Relaxed structures from a DFT study of these cases:
- a C dangling bond (backed by three Si, a C adatom over a second-layer C) near the interface of SiO2 on the polar faces of 4H-SiC
- a C dangling bond (backed by three Si, a C adatom over a second-layer C) with N in place of the C near the interface of SiO2 on the polar faces of 4H-SiC

They can include metastable forms and reference structures, such as a clean host or a free molecule. Learned potentials proposed many of the starting structures, and made any amorphous part.

A periodic cell (C90H7NO63Si120, charge +2, net moment 2 μB), relaxed in r2SCAN:
281
Lattice="11.0972 0 0 -0.4268 11.089 0 -0.8096 0.6209 25.9901" pbc="T T T"
C 4.055 4.633 0.499
C 4.93 1.633 0.641
C 3.173 7.624 0.617
C 7.963 1.039 0.72
C 0.96 5.287 0.702
C 6.164 6.857 0.693
C 8.28 9.026 0.691
C 2.319 10.561 0.748
C 10.852 0.109 0.752
C 1.884 2.382 0.751
C 10.01 3.043 0.773
C 7.028 3.883 0.769
C 9.194 6.05 0.785
C 0.189 8.287 0.793
C 5.305 9.813 0.772
Si 3.623 2.899 1.229
Si 2.758 5.863 1.169
Si 6.587 2.171 1.343
Si 5.733 5.129 1.289
Si 4.878 8.087 1.326
Si 1.902 8.825 1.336
Si 7.029 10.322 1.263
Si 1.458 0.66 1.371
Si 0.595 3.568 1.382
Si 8.732 4.304 1.384
Si -0.223 6.604 1.441
Si 7.848 7.336 1.35
Si 9.981 9.504 1.371
Si 4.032 11.043 1.353
Si 9.632 1.36 1.49
C 2.747 5.839 3.122
C 6.597 2.145 3.23
C 3.619 2.895 3.159
C 5.728 5.106 3.191
C 7.881 7.312 3.228
C 4.88 8.067 3.212
C 1.907 8.802 3.225
C 7.037 10.307 3.186
C 4.037 11.031 3.235
C 1.469 0.666 3.253
C 9.603 1.385 3.326
C 0.617 3.606 3.258
C 8.735 4.352 3.257
C -0.222 6.567 3.282
C 10.002 9.518 3.253
Si 5.308 3.383 3.84
Si 2.339 4.121 3.82
Si 4.449 6.337 3.823
Si 6.591 8.57 3.835
Si 6.17 0.426 3.86
Si 3.185 1.175 3.851
Si 0.21 1.892 3.92
Si 8.298 2.628 3.89
Si 10.442 4.838 3.892
Si 7.436 5.589 3.855
Si 1.5 7.074 3.852
Si 9.581 7.807 3.891
Si 3.607 9.306 3.862
Si 0.621 10.026 3.876
Si 8.727 10.75 3.898
C 5.314 3.376 5.742
C 2.34 4.119 5.735
C 7.443 5.591 5.749
C 4.454 6.337 5.728
C 1.49 7.069 5.747
C 6.593 8.559 5.735
C 6.172 0.415 5.754
C 3.186 1.167 5.754
C 0.202 1.894 5.795
C 8.299 2.629 5.773
C 10.442 4.845 5.773
C 9.586 7.803 5.77
C 3.608 9.3 5.757
C 0.624 10.026 5.77
C 8.727 10.754 5.78
Si 1.485 0.663 6.4
Si 9.583 1.395 6.395
Si 6.588 2.136 6.383
Si 3.614 2.885 6.383
Si 0.637 3.622 6.39
Si 8.729 4.356 6.381
Si 5.732 5.102 6.365
Si 2.761 5.838 6.38
Si -0.218 6.573 6.379
Si 7.869 7.32 6.368
Si 4.884 8.062 6.367
Si 1.907 8.794 6.39
Si 10.016 9.528 6.398
Si 7.018 10.275 6.393
Si 4.038 11.023 6.39
C 1.483 0.665 8.288
C 9.581 1.396 8.275
C 6.585 2.131 8.273
C 3.615 2.879 8.283
C 0.638 3.622 8.277
C 8.731 4.356 8.265
C 5.73 5.104 8.257
C 2.756 5.839 8.277
C -0.218 6.576 8.26
C 7.869 7.327 8.251
C 4.885 8.064 8.261
C 1.905 8.793 8.281
C 10.016 9.531 8.282
C 7.015 10.279 8.284
C 4.037 11.021 8.288
Si 7.875 0.916 8.919
Si 4.887 1.65 8.946
Si 1.915 2.392 8.923
Si 10.029 3.114 8.884
Si 7.006 3.856 8.861
Si 4.025 4.602 8.907
Si 1.053 5.344 8.917
Si 9.163 6.099 8.853
Si 6.16 6.834 8.879
Si 3.187 7.563 8.916
Si 0.199 8.293 8.911
Si 8.301 9.051 8.894
Si 5.309 9.783 8.92
Si 2.335 10.518 8.917
Si -0.656 11.261 8.907
C 6.999 3.853 10.738
C 9.156 6.103 10.727
C 7.881 0.921 10.828
C 1.918 2.396 10.825
C 10.031 3.111 10.777
C 4.016 4.602 10.815
C 1.05 5.339 10.827
C 6.158 6.836 10.776
C 3.19 7.565 10.822
C 0.192 8.28 10.809
C 8.3 9.062 10.79
C 5.31 9.785 10.824
C 2.333 10.516 10.805
C -0.656 11.264 10.795
C 4.891 1.651 10.885
Si 8.724 4.359 11.224
Si 5.731 5.097 11.34
Si 7.875 7.335 11.342
Si 1.482 0.664 11.414
Si 9.596 1.398 11.45
Si -0.251 6.547 11.434
Si 1.897 8.795 11.431
Si 10.022 9.536 11.406
Si 7.013 10.285 11.444
Si 6.617 2.153 11.478
Si 3.605 2.893 11.513
Si 0.63 3.61 11.452
Si 2.755 5.848 11.461
Si 4.89 8.069 11.465
Si 4.023 10.995 11.49
C 8.668 4.401 13.044
C 5.733 5.101 13.235
C 1.491 0.662 13.266
C 7.873 7.343 13.264
C 1.874 8.79 13.303
C 10.02 9.532 13.274
C 7.015 10.293 13.329
C 9.615 1.403 13.391
C 6.658 2.175 13.433
C 0.612 3.593 13.368
C 2.765 5.862 13.367
C -0.29 6.491 13.365
C 4.902 8.068 13.405
C 4.022 10.98 13.407
C 3.606 2.92 13.484
Si 7.443 5.611 13.503
Si 8.438 2.766 13.929
Si 10.299 4.702 13.9
Si 4.502 6.331 13.936
Si 1.42 7.076 13.932
Si 9.599 7.802 13.878
Si 0.621 10.038 13.902
Si 8.735 10.749 13.931
Si 6.164 0.424 13.992
Si 3.17 1.139 13.981
Si 0.247 1.852 13.991
Si 5.371 3.41 13.988
Si 6.621 8.575 13.978
Si 2.262 4.19 14.053
Si 3.543 9.225 14.053
N 9.268 3.852 15.129
H 1.27 7.167 15.377
O 4.791 6.175 15.545
O 9.49 7.927 15.498
O 0.664 10.211 15.543
O 6.042 0.414 15.599
O 2.961 1.015 15.605
O 0.444 1.662 15.643
O 5.609 3.685 15.591
O 6.965 8.578 15.597
O 8.731 10.515 15.56
O 1.944 4.494 15.652
O 3.321 8.935 15.661
Si 1.53 0.543 16.239
Si 8.461 9.016 16.156
Si 5.191 4.94 16.538
H 10.423 1.865 17.118
Si 2.385 5.123 17.102
O 2.453 6.739 17.099
Si 3.076 8.243 17.134
Si 6.222 0.745 17.164
O 7.456 1.775 17.289
O 3.865 4.527 17.355
O 4.887 1.467 17.747
O 6.246 5.339 17.678
O 8.732 8.978 17.716
O 4.541 8.179 17.792
O 1.221 11.509 17.834
O 10.021 1.567 17.944
O 6.077 10.403 17.88
O 2.081 9.107 18.072
O 1.499 4.573 18.332
Si 8.601 2.179 18.366
O 8.692 3.797 18.494
O 8.948 6.503 18.693
Si 5.57 9.067 18.655
Si 8.381 7.997 18.957
Si 1.47 10.329 18.95
Si 4.56 2.225 19.149
O 6.769 8.067 19.065
O 2.996 2.605 19.284
Si 5.879 5.06 19.279
O 5.491 3.498 19.401
Si 8.698 5.091 19.465
O 0.051 10.023 19.645
Si 1.879 3.697 19.662
O 8.153 1.467 19.756
H 4.814 5.934 19.762
O 4.833 9.554 19.991
O 7.232 5.252 20.143
O 0.527 2.991 20.207
O 2.494 10.68 20.175
O 4.973 1.167 20.292
O 9.037 8.602 20.289
O 9.807 4.878 20.618
Si 4.047 10.774 20.673
Si 10.081 9.713 20.817
O 2.427 4.656 20.882
Si 8.657 1.185 21.259
Si -0.527 3.613 21.283
O 9.246 11.009 21.309
O 9.501 2.497 21.726
O 1.055 6.718 21.748
O -0.235 9.052 22.079
O 7.342 0.942 22.202
Si 1.639 5.259 22.167
O 4.503 10.678 22.228
O 0.388 4.242 22.495
Si 0.195 7.66 22.741
Si 5.62 11.525 23.054
O 9.963 6.811 23.191
O 2.515 5.517 23.513
O 5.23 1.566 23.848
O 1.135 7.928 24.046
O 8.824 4.464 24.098
O 4.11 3.703 24.222
O 9.765 2.03 24.311
O 5.081 5.986 24.311
O 3.942 8.183 24.265
O 6.696 8.229 24.284
O 2.401 10.121 24.333
O 8.715 10.367 24.329
O 6.16 10.641 24.29
O 0.003 11.232 24.326
O 2.617 1.592 24.364
Si 9.588 5.878 24.436
Si 3.673 5.178 24.59
Si 4.074 2.205 24.739
Si 2.444 8.563 24.747
Si 5.325 7.51 24.806
Si 7.318 9.669 24.817
Si 1.503 11.321 24.888
Si 9.636 11.621 24.869
Si 8.796 3.116 25.03
O 7.444 2.133 25.324
O -0.106 5.703 25.289
O 8.568 6.768 25.36
H 0.992 3.016 25.646
H 6.25 4.49 25.664
H -0.641 8.857 25.688
H 4.466 10.445 25.669

A periodic cell (C90H7NO63Si120), relaxed in r2SCAN:
281
Lattice="11.0972 0 0 -0.4268 11.089 0 -0.8096 0.6209 25.9901" pbc="T T T"
C 4.056 4.638 0.501
C 4.93 1.637 0.643
C 3.165 7.627 0.625
C 7.956 1.044 0.735
C 0.966 5.303 0.726
C 6.153 6.865 0.697
C 8.271 9.03 0.699
C 10.846 0.114 0.759
C 1.881 2.384 0.755
C 10.008 3.053 0.783
C 7.028 3.892 0.776
C 9.179 6.069 0.811
C 0.178 8.291 0.801
C 5.3 9.817 0.779
C 2.313 10.563 0.754
Si 3.622 2.901 1.228
Si 2.749 5.855 1.168
Si 6.592 2.177 1.346
Si 5.733 5.132 1.29
Si 7.849 7.323 1.348
Si 4.872 8.087 1.329
Si 1.891 8.82 1.338
Si 7.029 10.323 1.267
Si 1.454 0.663 1.374
Si 0.6 3.581 1.38
Si 8.733 4.319 1.388
Si -0.231 6.587 1.432
Si 9.978 9.502 1.373
Si 4.03 11.045 1.356
Si 9.629 1.367 1.492
C 2.744 5.844 3.126
C 6.59 2.153 3.235
C 3.614 2.901 3.16
C 5.723 5.113 3.193
C 7.87 7.32 3.233
C 4.873 8.073 3.215
C 1.899 8.807 3.228
C 7.029 10.314 3.192
C 4.03 11.038 3.237
C 1.462 0.671 3.256
C 9.596 1.391 3.329
C 0.612 3.611 3.261
C 8.73 4.358 3.263
C -0.228 6.573 3.287
C 9.994 9.523 3.257
Si 5.304 3.389 3.84
Si 2.333 4.126 3.821
Si 4.443 6.341 3.822
Si 1.49 7.074 3.85
Si 6.587 8.572 3.835
Si 6.165 0.432 3.859
Si 3.179 1.18 3.851
Si 0.204 1.898 3.92
Si 8.293 2.635 3.891
Si 10.439 4.845 3.893
Si 7.433 5.595 3.854
Si 9.576 7.806 3.886
Si 3.6 9.309 3.861
Si 0.614 10.028 3.875
Si 8.722 10.754 3.898
C 5.307 3.383 5.742
C 2.333 4.125 5.738
C 4.449 6.343 5.729
C 1.484 7.076 5.749
C 6.586 8.566 5.737
C 6.163 0.422 5.755
C 3.178 1.174 5.753
C 0.195 1.899 5.796
C 8.292 2.635 5.776
C 10.435 4.85 5.776
C 7.436 5.597 5.75
C 9.578 7.809 5.77
C 3.6 9.307 5.758
C 0.616 10.031 5.769
C 8.72 10.761 5.783
Si 1.477 0.669 6.399
Si 9.576 1.402 6.398
Si 6.579 2.144 6.383
Si 3.606 2.892 6.383
Si 0.629 3.627 6.394
Si 8.722 4.363 6.382
Si 5.725 5.109 6.365
Si 2.754 5.846 6.379
Si -0.227 6.58 6.378
Si 7.862 7.327 6.367
Si 4.877 8.07 6.366
Si 1.899 8.801 6.391
Si 10.007 9.534 6.397
Si 7.009 10.282 6.392
Si 4.029 11.03 6.39
C 1.476 0.67 8.283
C 9.575 1.403 8.278
C 6.577 2.138 8.271
C 3.607 2.885 8.28
C 0.629 3.627 8.281
C 8.723 4.363 8.265
C 5.722 5.109 8.258
C 2.749 5.847 8.275
C -0.227 6.582 8.259
C 7.861 7.332 8.252
C 4.876 8.07 8.26
C 1.897 8.801 8.284
C 10.009 9.537 8.28
C 7.006 10.285 8.281
C 4.026 11.027 8.29
Si 7.866 0.922 8.918
Si 4.88 1.657 8.947
Si 1.907 2.393 8.926
Si 10.017 3.124 8.896
Si 7 3.862 8.866
Si 4.015 4.608 8.905
Si 1.044 5.352 8.916
Si 9.155 6.104 8.858
Si 6.151 6.84 8.877
Si 3.178 7.571 8.915
Si 0.19 8.298 8.913
Si 8.294 9.059 8.892
Si 5.299 9.791 8.918
Si 2.321 10.529 8.929
Si -0.659 11.267 8.909
C 6.99 3.859 10.74
C 9.147 6.11 10.73
C 7.871 0.925 10.817
C 1.913 2.395 10.818
C 10.017 3.122 10.789
C 4.004 4.607 10.809
C 1.042 5.347 10.817
C 6.149 6.843 10.773
C 3.18 7.575 10.819
C 0.184 8.283 10.809
C 8.293 9.072 10.784
C 5.297 9.791 10.82
C 2.313 10.532 10.819
C -0.658 11.266 10.788
C 4.885 1.657 10.883
Si 8.707 4.374 11.266
Si 5.718 5.1 11.332
Si 7.868 7.346 11.335
Si 9.594 1.39 11.446
Si 0.635 3.611 11.448
Si -0.257 6.548 11.442
Si 1.886 8.808 11.436
Si 10.018 9.543 11.407
Si 7.003 10.293 11.436
Si 1.456 0.686 11.472
Si 6.614 2.156 11.482
Si 3.595 2.894 11.512
Si 2.744 5.857 11.456
Si 4.879 8.077 11.46
Si 4.008 11.002 11.492
C 8.643 4.423 13.093
C 5.714 5.109 13.223
C 1.43 0.717 13.325
C 9.584 1.351 13.328
C 0.66 3.626 13.311
C 7.862 7.36 13.252
C 1.86 8.804 13.306
C 10.015 9.526 13.274
C 6.996 10.292 13.32
C 6.657 2.176 13.429
C 2.761 5.879 13.361
C -0.298 6.488 13.367
C 4.891 8.075 13.402
C 4.007 10.989 13.405
C 3.609 2.924 13.481
Si 7.421 5.63 13.465
Si 8.496 2.746 13.929
Si 10.313 4.638 13.908
Si 4.49 6.338 13.924
Si 1.405 7.085 13.924
Si 9.598 7.797 13.867
Si 0.61 10.079 13.907
Si 8.725 10.744 13.899
Si 6.152 0.434 13.978
Si 3.127 1.145 13.977
Si 5.375 3.407 13.971
Si 2.267 4.195 14.019
Si 6.609 8.584 13.965
Si 3.53 9.235 14.046
Si 0.045 2.043 14.196
N 9.786 3.336 15.003
H 1.271 7.167 15.373
O 4.786 6.174 15.539
O 9.474 7.916 15.491
O 8.724 10.515 15.539
O 6.051 0.407 15.593
O 3.009 0.98 15.614
O 5.633 3.691 15.578
O 1.972 4.478 15.634
O 6.954 8.582 15.59
O 0.691 10.171 15.562
O 3.329 8.93 15.664
O 0.497 1.615 15.765
Si 8.456 9.02 16.133
Si 1.586 0.497 16.254
Si 5.196 4.937 16.52
H 10.464 1.809 17.132
Si 2.399 5.1 17.078
O 2.473 6.716 17.092
Si 3.09 8.221 17.124
Si 6.234 0.739 17.15
O 7.469 1.765 17.29
O 3.882 4.513 17.353
O 4.905 1.462 17.747
O 6.256 5.332 17.663
O 8.734 8.979 17.698
O 4.558 8.166 17.787
O 6.086 10.398 17.876
O 1.301 11.46 17.855
O 10.041 1.546 17.969
O 2.103 9.048 18.107
O 1.516 4.56 18.319
Si 8.623 2.171 18.351
O 8.706 3.795 18.469
Si 5.586 9.057 18.643
O 8.966 6.497 18.676
Si 8.396 7.994 18.934
Si 1.506 10.286 18.969
Si 4.576 2.215 19.148
O 6.785 8.055 19.052
O 3.016 2.605 19.296
Si 5.894 5.049 19.261
O 5.51 3.488 19.403
Si 8.716 5.083 19.444
Si 1.895 3.699 19.654
H 4.831 5.922 19.75
O 0.078 10.001 19.659
O 8.155 1.489 19.756
O 4.865 9.541 19.991
O 7.249 5.247 20.122
O 0.547 2.986 20.202
O 2.519 10.635 20.206
O 4.98 1.153 20.291
O 9.051 8.593 20.27
O 9.82 4.866 20.599
Si 4.075 10.755 20.682
Si 10.088 9.701 20.815
O 2.432 4.669 20.871
Si 8.666 1.187 21.252
Si -0.511 3.607 21.277
O 9.246 11.001 21.286
O 9.525 2.487 21.721
O 1.049 6.72 21.751
O -0.249 9.042 22.089
O 7.355 0.948 22.201
Si 1.646 5.265 22.166
O 4.539 10.666 22.232
O 0.403 4.238 22.484
Si 0.186 7.651 22.757
Si 5.635 11.537 23.065
O 9.961 6.8 23.201
O 2.527 5.523 23.503
O 5.223 1.582 23.826
O 8.826 4.466 24.101
O 1.132 7.923 24.051
O 4.101 3.707 24.222
O 9.76 2.037 24.316
O 5.078 5.994 24.311
O 3.93 8.183 24.268
O 6.67 8.256 24.278
O 2.385 10.119 24.333
O 8.713 10.374 24.333
O 6.172 10.673 24.31
O -0.002 11.247 24.33
O 2.623 1.587 24.364
Si 9.586 5.882 24.47
Si 3.673 5.184 24.602
Si 4.076 2.21 24.746
Si 5.316 7.518 24.818
Si 2.435 8.564 24.765
Si 7.316 9.677 24.835
Si 1.498 11.324 24.9
Si 9.63 11.63 24.883
Si 8.793 3.127 25.044
O 7.44 2.147 25.327
O -0.098 5.668 25.286
O 8.545 6.77 25.353
H 0.988 3.018 25.65
H 6.251 4.5 25.671
H -0.653 8.864 25.695
H 4.46 10.449 25.676

A periodic cell (C90H7NO63Si120, charge +1, net moment 1 μB), relaxed in r2SCAN:
281
Lattice="11.0972 0 0 -0.4268 11.089 0 -0.8096 0.6209 25.9901" pbc="T T T"
C 4.063 4.631 0.501
C 4.935 1.63 0.643
C 3.173 7.62 0.623
C 7.964 1.036 0.732
C 0.974 5.297 0.723
C 6.16 6.858 0.695
C 8.278 9.023 0.695
C 10.853 0.107 0.756
C 1.888 2.377 0.754
C 10.016 3.046 0.78
C 7.036 3.885 0.774
C 9.186 6.062 0.81
C 0.185 8.284 0.798
C 5.307 9.811 0.778
C 2.32 10.555 0.752
Si 3.628 2.894 1.225
Si 2.756 5.848 1.162
Si 6.598 2.17 1.34
Si 5.74 5.125 1.285
Si 7.856 7.316 1.343
Si 4.88 8.08 1.324
Si 1.898 8.813 1.333
Si 7.037 10.316 1.262
Si 1.461 0.656 1.369
Si 0.607 3.574 1.375
Si 8.741 4.312 1.383
Si -0.223 6.58 1.428
Si 9.985 9.495 1.367
Si 4.036 11.038 1.352
Si 9.636 1.36 1.487
C 2.753 5.837 3.125
C 6.598 2.146 3.233
C 3.622 2.893 3.16
C 5.732 5.106 3.192
C 7.878 7.313 3.231
C 4.881 8.066 3.214
C 1.908 8.799 3.227
C 7.037 10.306 3.19
C 4.038 11.03 3.236
C 1.47 0.663 3.255
C 9.604 1.383 3.327
C 0.621 3.604 3.26
C 8.738 4.351 3.261
C -0.219 6.566 3.286
C 10.002 9.516 3.255
Si 3.187 1.173 3.845
Si 5.313 3.381 3.834
Si 2.342 4.119 3.814
Si 7.441 5.588 3.848
Si 4.452 6.334 3.816
Si 1.499 7.066 3.843
Si 6.595 8.565 3.829
Si 6.174 0.424 3.852
Si 0.213 1.89 3.913
Si 8.301 2.627 3.884
Si 10.448 4.838 3.886
Si 9.584 7.798 3.88
Si 3.609 9.301 3.855
Si 0.622 10.021 3.869
Si 8.73 10.747 3.891
C 5.316 3.375 5.742
C 2.342 4.118 5.736
C 7.445 5.589 5.749
C 4.457 6.335 5.729
C 1.493 7.067 5.747
C 6.595 8.558 5.737
C 6.173 0.414 5.753
C 3.187 1.166 5.754
C 0.203 1.891 5.795
C 8.3 2.627 5.774
C 10.444 4.843 5.774
C 9.588 7.801 5.769
C 3.61 9.299 5.756
C 0.625 10.023 5.769
C 8.729 10.752 5.781
Si 1.486 0.661 6.393
Si 9.584 1.394 6.387
Si 6.589 2.135 6.375
Si 3.615 2.885 6.376
Si 0.639 3.621 6.383
Si 8.73 4.355 6.373
Si 5.734 5.102 6.357
Si 2.763 5.838 6.372
Si -0.217 6.572 6.37
Si 7.871 7.32 6.359
Si 4.886 8.062 6.359
Si 1.909 8.792 6.381
Si 10.016 9.526 6.389
Si 7.018 10.274 6.385
Si 4.04 11.022 6.381
C 1.485 0.663 8.287
C 9.583 1.394 8.274
C 6.587 2.129 8.271
C 3.617 2.877 8.282
C 0.64 3.62 8.277
C 8.733 4.354 8.264
C 5.732 5.102 8.257
C 2.758 5.837 8.277
C -0.216 6.574 8.259
C 7.87 7.325 8.25
C 4.887 8.062 8.26
C 1.907 8.791 8.28
C 10.018 9.529 8.281
C 7.017 10.278 8.283
C 4.039 11.019 8.286
Si 9.165 6.098 8.845
Si 7.877 0.914 8.912
Si 4.889 1.648 8.938
Si 1.916 2.39 8.916
Si 10.03 3.113 8.876
Si 7.008 3.855 8.854
Si 4.027 4.601 8.9
Si 1.054 5.343 8.91
Si 6.161 6.832 8.872
Si 3.189 7.562 8.908
Si 0.2 8.291 8.903
Si 8.302 9.05 8.887
Si 5.311 9.782 8.913
Si 2.337 10.516 8.91
Si -0.654 11.259 8.9
C 7.001 3.851 10.736
C 9.158 6.102 10.725
C 7.883 0.919 10.826
C 1.92 2.394 10.823
C 10.034 3.109 10.775
C 4.018 4.6 10.814
C 1.051 5.337 10.825
C 6.16 6.835 10.774
C 3.192 7.563 10.82
C 0.194 8.278 10.806
C 8.302 9.061 10.788
C 5.312 9.783 10.822
C 2.335 10.514 10.803
C -0.654 11.262 10.793
C 4.893 1.649 10.883
Si 8.727 4.357 11.216
Si 5.733 5.095 11.333
Si 7.877 7.333 11.334
Si 1.484 0.662 11.409
Si 9.599 1.396 11.443
Si 0.632 3.608 11.445
Si -0.249 6.545 11.427
Si 1.9 8.793 11.425
Si 10.024 9.534 11.399
Si 7.016 10.283 11.437
Si 6.619 2.151 11.471
Si 3.607 2.891 11.506
Si 2.757 5.846 11.455
Si 4.892 8.067 11.458
Si 4.025 10.993 11.484
C 8.669 4.4 13.04
C 5.734 5.099 13.231
C 1.494 0.66 13.264
C 7.875 7.342 13.26
C 1.876 8.788 13.3
C 10.022 9.53 13.271
C 7.017 10.291 13.326
C 9.617 1.401 13.39
C 6.66 2.173 13.431
C 0.614 3.59 13.366
C 2.767 5.86 13.364
C -0.288 6.488 13.361
C 4.904 8.066 13.403
C 4.025 10.978 13.406
C 3.608 2.917 13.482
Si 7.445 5.609 13.496
Si 8.441 2.765 13.924
Si 10.3 4.7 13.895
Si 4.504 6.329 13.93
Si 1.422 7.074 13.927
Si 9.601 7.799 13.872
Si 0.623 10.036 13.897
Si 8.737 10.747 13.926
Si 6.166 0.422 13.988
Si 3.172 1.137 13.977
Si 0.25 1.85 13.987
Si 5.373 3.408 13.982
Si 2.264 4.188 14.048
Si 6.623 8.573 13.972
Si 3.546 9.223 14.048
N 9.272 3.849 15.126
H 1.273 7.164 15.372
O 4.793 6.173 15.542
O 9.492 7.924 15.493
O 0.666 10.207 15.54
O 6.048 0.412 15.597
O 2.963 1.012 15.603
O 0.446 1.657 15.641
O 5.611 3.682 15.588
O 1.949 4.49 15.65
O 6.967 8.575 15.593
O 8.733 10.511 15.557
O 3.324 8.935 15.659
Si 1.532 0.539 16.236
Si 8.463 9.012 16.15
Si 5.195 4.938 16.533
H 10.421 1.858 17.107
Si 2.39 5.121 17.098
O 2.458 6.737 17.097
Si 3.08 8.242 17.13
Si 6.225 0.743 17.162
O 7.458 1.773 17.291
O 3.87 4.527 17.353
O 4.889 1.464 17.742
O 6.251 5.337 17.673
O 8.735 8.971 17.711
O 4.546 8.178 17.789
O 1.224 11.503 17.832
O 10.023 1.562 17.937
O 6.08 10.401 17.877
O 2.086 9.103 18.071
O 1.503 4.572 18.328
Si 8.605 2.174 18.367
O 8.697 3.793 18.494
O 8.951 6.497 18.69
Si 5.574 9.065 18.654
Si 8.386 7.993 18.954
Si 1.475 10.325 18.952
Si 4.562 2.222 19.146
O 6.774 8.065 19.06
O 2.999 2.606 19.279
Si 5.884 5.056 19.273
O 5.496 3.494 19.393
Si 8.705 5.086 19.467
O 0.058 10.018 19.648
Si 1.883 3.7 19.662
O 8.16 1.46 19.755
H 4.818 5.929 19.755
O 4.836 9.552 19.988
O 7.236 5.248 20.138
O 0.531 2.99 20.198
O 2.501 10.678 20.173
O 4.976 1.164 20.285
O 9.044 8.597 20.282
O 9.813 4.873 20.616
Si 4.054 10.772 20.679
Si 10.088 9.703 20.823
O 2.432 4.658 20.876
Si 8.662 1.179 21.263
Si -0.519 3.608 21.287
O 9.25 11 21.303
O 9.51 2.49 21.718
O 1.053 6.711 21.749
O -0.231 9.038 22.079
O 7.344 0.938 22.196
Si 1.648 5.258 22.173
O 4.515 10.677 22.227
O 0.404 4.23 22.489
Si 0.194 7.646 22.756
Si 5.626 11.528 23.065
O 9.967 6.8 23.2
O 2.53 5.518 23.506
O 5.228 1.575 23.835
O 1.141 7.919 24.049
O 8.835 4.461 24.098
O 4.104 3.7 24.219
O 9.769 2.031 24.311
O 5.084 5.985 24.31
O 3.939 8.178 24.265
O 6.681 8.243 24.276
O 2.395 10.114 24.332
O 8.714 10.371 24.329
O 6.167 10.653 24.299
O 0.003 11.234 24.328
O 2.624 1.581 24.363
Si 9.594 5.878 24.467
Si 3.679 5.177 24.601
Si 4.077 2.204 24.746
Si 5.325 7.509 24.814
Si 2.445 8.558 24.761
Si 7.32 9.668 24.828
Si 1.503 11.316 24.897
Si 9.636 11.624 24.879
Si 8.802 3.12 25.039
O 7.451 2.136 25.324
O -0.09 5.661 25.283
O 8.554 6.765 25.353
H 0.997 3.01 25.649
H 6.258 4.494 25.669
H -0.644 8.856 25.693
H 4.466 10.442 25.675
